Computed properties of Na2CuBr4 (Cmmm)

Na2CuBr4 was modelled from Na2HgBr4 (Cmmm; itself a constructed crystal) by replacing Hg by Cu.

VASP relaxed the cell in r2SCAN, with PBE PAW potentials (Na_pv, Cu, Br), a 500 eV cutoff, Gaussian smearing of 0.1 eV. That geometry also served for PBEsol+SOC (VASP). A copy was also relaxed with PBEsol (Quantum ESPRESSO) and the machine-learned potential PET-OMat-S.

Computing times, on virtual CPUs of a shared Intel Xeon server
Method | k-points | One run
r2SCAN (VASP) | 6×6×9 | not given
r2SCAN (GPAW) | 6×6×9 | 4.9 min on 8 CPUs
PBEsol (Quantum ESPRESSO) | 6×6×9 | not given
PBEsol+SOC (VASP) | 6×6×9 | not given
HSE06 (VASP) | 6×6×8 | not given
HSEsol (VASP) | 3×3×5 | not given
PET-OMat-S | n/a | under 1 s on 1 CPU
One run is the wall time to compute the 7-atom cell from scratch, at fixed geometry with those k-points, plus any analysis of its bands, orbitals and charges, which differs between methods. HSE06 (VASP) takes its exact exchange from every second k-point along each axis.

A machine-learned potential finds that this structure, once disturbed, distorts and gains at least 27 meV per atom. r2SCAN often misses the gap of magnetic compounds like this one. The formation energy's elemental references include the Br2 molecule. The density of states is a broadened average over interpolated bands, and can be 20% or more from the value at the Fermi level itself. The spins were started parallel, and another order may lie lower.

data_Na2CuBr4
_symmetry_space_group_name_H-M 'Cmmm'
_symmetry_Int_Tables_number 65
_cell_length_a 8.508
_cell_length_b 11.323
_cell_length_c 4.015
_cell_angle_alpha 90
_cell_angle_beta 90
_cell_angle_gamma 90
loop_
_atom_site_label
_atom_site_fract_x
_atom_site_fract_y
_atom_site_fract_z
Na1 0.25 0.25 0
Br1 0.2818 0 0
Br2 0 0.2831 0.5
Cu1 0 0.5 0.5

Property | r2SCAN | PBEsol | PBEsol+SOC | PET-OMat-S
Formation energy (eV/atom) | −1.272 | −1.088 | n/a | −1.105
Spin moment per atom (μB) | 0.14 | 0.14 | 0.14 | n/a
Volume per atom (Å³) | 27.63 | 27.36 | n/a | 28.96
Density of states at E_F (states/eV per atom) | 0.19 | 0.58 | 0.51 | n/a
Highest phonon at Γ (cm⁻¹) | n/a | n/a | n/a | 208

It has no band gap in r2SCAN, and the states at the Fermi level are mainly Cu d and Br p.

At 0 K, local-orbital PBEsol in the program SIESTA finds it unstable, with imaginary vibration at the zone centre (down to 55i cm⁻¹).